Relaxed structures from a DFT study of HfBr4 adsorbed on Mo(110), with half a layer of O in threefold hollows (2×1)

They can include metastable forms and reference structures, such as a clean host or a free molecule. Learned potentials proposed many of the starting structures, and made any amorphous part.

A slab (Br4HfMo64O8), relaxed in r2SCAN+rVV10 with the first 32 atoms held:
77
Lattice="10.8912 0 0 -3.6304 10.2683 0 0 0 29" pbc="T T F"
Mo 0.908 1.284 5
Mo 3.63 1.284 5
Mo 6.353 1.284 5
Mo 9.076 1.284 5
Mo 0 3.851 5
Mo 2.723 3.851 5
Mo 5.446 3.851 5
Mo 8.168 3.851 5
Mo -0.908 6.418 5
Mo 1.815 6.418 5
Mo 4.538 6.418 5
Mo 7.261 6.418 5
Mo -1.815 8.985 5
Mo 0.908 8.985 5
Mo 3.63 8.985 5
Mo 6.353 8.985 5
Mo 0 0 7.223
Mo 2.723 0 7.223
Mo 5.446 0 7.223
Mo 8.168 0 7.223
Mo -0.908 2.567 7.223
Mo 1.815 2.567 7.223
Mo 4.538 2.567 7.223
Mo 7.261 2.567 7.223
Mo -1.815 5.134 7.223
Mo 0.908 5.134 7.223
Mo 3.63 5.134 7.223
Mo 6.353 5.134 7.223
Mo -2.723 7.701 7.223
Mo 0 7.701 7.223
Mo 2.723 7.701 7.223
Mo 5.446 7.701 7.223
Mo 3.635 1.297 9.429
Mo 9.064 1.295 9.427
Mo 2.705 3.871 9.408
Mo 8.153 3.871 9.421
Mo 1.794 6.426 9.414
Mo 7.248 6.435 9.446
Mo 0.899 8.997 9.425
Mo 6.351 8.988 9.443
Mo 0.914 1.299 9.471
Mo 6.359 1.29 9.483
Mo -0.018 3.86 9.481
Mo 5.444 3.86 9.48
Mo -0.929 6.44 9.495
Mo 4.534 6.424 9.479
Mo -1.828 9.003 9.492
Mo 3.617 8.995 9.481
Mo 2.782 0.004 11.63
Mo 10.749 0.054 11.648
Mo 1.807 2.546 11.644
Mo 4.422 2.669 11.617
Mo 9.868 2.654 11.63
Mo 3.509 5.174 11.622
Mo 8.963 5.194 11.634
Mo 2.572 7.774 11.614
Mo 5.342 0.028 11.727
Mo 7.274 2.535 11.667
Mo 0.926 5.098 11.687
Mo 6.363 5.089 11.681
Mo 0.016 7.646 11.676
Mo 5.41 7.64 11.688
Mo 4.541 10.233 11.679
Mo 7.985 7.745 11.761
O 6.827 0.944 12.815
O 0.426 3.486 12.799
O 5.865 3.473 12.798
O -0.505 6.022 12.805
O 4.885 5.999 12.796
O 3.991 8.575 12.799
O 1.446 0.935 12.913
O -1.252 8.596 12.955
Br 4.162 0.419 14.162
Br 9.723 0.498 14.164
Hf -2.264 9.722 14.284
Br 7.309 7.41 14.385
Br -2.027 10.06 16.741

A slab (Br4HfMo64O8), relaxed in r2SCAN+rVV10 with the first 32 atoms held:
77
Lattice="10.8912 0 0 -3.6304 10.2683 0 0 0 29" pbc="T T F"
Mo 0.908 1.284 5
Mo 3.63 1.284 5
Mo 6.353 1.284 5
Mo 9.076 1.284 5
Mo 0 3.851 5
Mo 2.723 3.851 5
Mo 5.446 3.851 5
Mo 8.168 3.851 5
Mo -0.908 6.418 5
Mo 1.815 6.418 5
Mo 4.538 6.418 5
Mo 7.261 6.418 5
Mo -1.815 8.985 5
Mo 0.908 8.985 5
Mo 3.63 8.985 5
Mo 6.353 8.985 5
Mo 0 0 7.223
Mo 2.723 0 7.223
Mo 5.446 0 7.223
Mo 8.168 0 7.223
Mo -0.908 2.567 7.223
Mo 1.815 2.567 7.223
Mo 4.538 2.567 7.223
Mo 7.261 2.567 7.223
Mo -1.815 5.134 7.223
Mo 0.908 5.134 7.223
Mo 3.63 5.134 7.223
Mo 6.353 5.134 7.223
Mo -2.723 7.701 7.223
Mo 0 7.701 7.223
Mo 2.723 7.701 7.223
Mo 5.446 7.701 7.223
Mo 3.615 1.304 9.421
Mo 9.058 1.304 9.408
Mo 2.71 3.868 9.447
Mo 8.147 3.859 9.414
Mo 1.813 6.421 9.443
Mo 7.253 6.43 9.425
Mo 0.896 8.996 9.427
Mo 6.358 8.998 9.429
Mo 0.906 1.293 9.48
Mo 6.335 1.293 9.481
Mo -0.004 3.857 9.479
Mo 5.425 3.873 9.495
Mo -0.921 6.428 9.481
Mo 4.525 6.436 9.492
Mo -1.81 8.991 9.483
Mo 3.637 9 9.47
Mo 5.329 0.086 11.631
Mo 10.774 0.104 11.618
Mo 4.426 2.627 11.634
Mo 9.863 2.607 11.621
Mo 8.926 5.209 11.614
Mo 5.504 7.705 11.63
Mo 2.583 7.757 11.648
Mo 4.529 10.248 11.643
Mo 1.825 2.522 11.681
Mo 7.28 2.531 11.687
Mo 0.872 5.073 11.688
Mo 6.369 5.08 11.676
Mo 0.004 7.667 11.679
Mo 8.064 7.728 11.728
Mo -0.895 10.237 11.667
Mo 3.448 5.178 11.762
O 1.327 0.906 12.799
O 6.779 0.92 12.799
O 0.346 3.432 12.796
O 5.848 3.456 12.805
O -0.546 6.008 12.799
O -1.341 8.645 12.815
O 4.17 8.637 12.913
O 5.101 6.029 12.956
Br 6.887 8.123 14.16
Br 1.554 8.208 14.16
Hf 4.088 7.156 14.284
Br 2.762 4.848 14.383
Br 4.324 7.497 16.742

A slab (Br4HfMo64O8), relaxed in rev-vdW-DF2 with the first 32 atoms held:
77
Lattice="10.9054 0 0 -3.6351 10.2817 0 0 0 29.0377" pbc="T T F"
Mo 0.909 1.286 5.007
Mo 3.635 1.286 5.007
Mo 6.361 1.286 5.007
Mo 9.088 1.286 5.007
Mo 0 3.856 5.007
Mo 2.727 3.856 5.007
Mo 5.453 3.856 5.007
Mo 8.179 3.856 5.007
Mo -0.909 6.426 5.007
Mo 1.817 6.426 5.007
Mo 4.544 6.426 5.007
Mo 7.27 6.426 5.007
Mo -1.817 8.997 5.007
Mo 0.909 8.997 5.007
Mo 3.635 8.997 5.007
Mo 6.361 8.997 5.007
Mo 0 0 7.232
Mo 2.727 0 7.232
Mo 5.453 0 7.232
Mo 8.179 0 7.232
Mo -0.909 2.57 7.232
Mo 1.817 2.57 7.232
Mo 4.544 2.57 7.232
Mo 7.27 2.57 7.232
Mo -1.817 5.141 7.232
Mo 0.909 5.141 7.232
Mo 3.635 5.141 7.232
Mo 6.361 5.141 7.232
Mo -2.727 7.711 7.232
Mo 0 7.711 7.232
Mo 2.727 7.711 7.232
Mo 5.453 7.711 7.232
Mo 9.064 1.295 9.425
Mo 8.17 3.869 9.436
Mo 1.806 6.438 9.44
Mo 7.274 6.441 9.439
Mo 0.892 9.016 9.432
Mo 6.343 9.018 9.419
Mo 0.903 1.292 9.491
Mo 3.622 1.303 9.458
Mo 6.339 1.306 9.506
Mo -0.014 3.867 9.495
Mo 2.724 3.857 9.455
Mo 5.438 3.872 9.504
Mo -0.905 6.431 9.496
Mo 4.546 6.439 9.481
Mo -1.82 9.005 9.492
Mo 3.617 9.005 9.493
Mo 5.338 0.064 11.649
Mo 10.781 0.053 11.636
Mo 9.846 2.649 11.633
Mo 6.405 5.143 11.635
Mo 2.61 7.803 11.644
Mo 8.063 7.818 11.633
Mo 1.777 2.514 11.699
Mo 7.279 2.522 11.687
Mo 0.906 5.108 11.689
Mo 3.499 5.192 11.671
Mo 8.976 5.179 11.741
Mo 0.008 7.684 11.679
Mo 5.44 7.697 11.653
Mo -0.906 10.243 11.694
Mo 4.556 10.253 11.696
Mo 4.359 2.619 11.782
O 1.263 0.869 12.824
O 6.771 0.892 12.83
O 0.368 3.449 12.826
O -0.432 6.085 12.838
O -1.394 8.621 12.824
O 4.068 8.635 12.821
O 5.09 6.092 12.934
O 6.024 3.471 12.978
Br 2.473 5.643 14.189
Br 7.814 5.56 14.194
Hf 5.021 4.61 14.322
Br 3.692 2.29 14.408
Br 5.249 4.951 16.789

A slab (Br4HfMo64O8), relaxed in vdW-DF2 with the first 32 atoms held:
77
Lattice="11.1831 0 0 -3.7277 10.5435 0 0 0 29.7772" pbc="T T F"
Mo 0.932 1.318 5.134
Mo 3.727 1.318 5.134
Mo 6.523 1.318 5.134
Mo 9.319 1.318 5.134
Mo 0 3.954 5.134
Mo 2.796 3.954 5.134
Mo 5.592 3.954 5.134
Mo 8.387 3.954 5.134
Mo -0.932 6.59 5.134
Mo 1.864 6.59 5.134
Mo 4.66 6.59 5.134
Mo 7.456 6.59 5.134
Mo -1.864 9.226 5.134
Mo 0.932 9.226 5.134
Mo 3.727 9.226 5.134
Mo 6.523 9.226 5.134
Mo 0 0 7.417
Mo 2.796 0 7.417
Mo 5.592 0 7.417
Mo 8.387 0 7.417
Mo -0.932 2.636 7.417
Mo 1.864 2.636 7.417
Mo 4.66 2.636 7.417
Mo 7.456 2.636 7.417
Mo -1.864 5.272 7.417
Mo 0.932 5.272 7.417
Mo 3.727 5.272 7.417
Mo 6.523 5.272 7.417
Mo -2.796 7.907 7.417
Mo 0 7.907 7.417
Mo 2.796 7.907 7.417
Mo 5.592 7.907 7.417
Mo 0.929 1.325 9.736
Mo 3.714 1.341 9.7
Mo 9.297 1.329 9.673
Mo -0.014 3.972 9.736
Mo 2.797 3.962 9.701
Mo 8.379 3.969 9.671
Mo -0.925 6.597 9.738
Mo 1.855 6.604 9.676
Mo 4.663 6.605 9.736
Mo 7.464 6.609 9.674
Mo -1.862 9.239 9.732
Mo 0.915 9.248 9.673
Mo 3.714 9.235 9.74
Mo 6.5 9.248 9.662
Mo 6.505 1.342 9.75
Mo 5.576 3.972 9.755
Mo 11.042 0.039 11.945
Mo 5.455 0.063 11.945
Mo 10.065 2.721 11.926
Mo 6.583 5.263 11.905
Mo 2.676 7.995 11.934
Mo 8.255 8.025 11.917
Mo 1.836 2.558 11.993
Mo 7.471 2.581 11.992
Mo 0.932 5.219 11.972
Mo 3.538 5.333 11.976
Mo 0.031 7.862 11.982
Mo 5.602 7.871 11.974
Mo -0.911 10.489 11.999
Mo 4.691 10.497 12.01
Mo 4.441 2.653 12.089
Mo 9.171 5.298 12.06
O 1.289 0.885 13.122
O 6.939 0.912 13.126
O 0.382 3.524 13.108
O -0.438 6.227 13.134
O -1.437 8.821 13.116
O 4.165 8.833 13.129
O 6.13 3.606 13.249
O 5.257 6.182 13.277
Br 8.075 5.551 14.72
Br 2.657 5.71 14.739
Hf 5.248 4.736 14.781
Br 3.998 2.301 14.914
Br 5.51 5.071 17.288
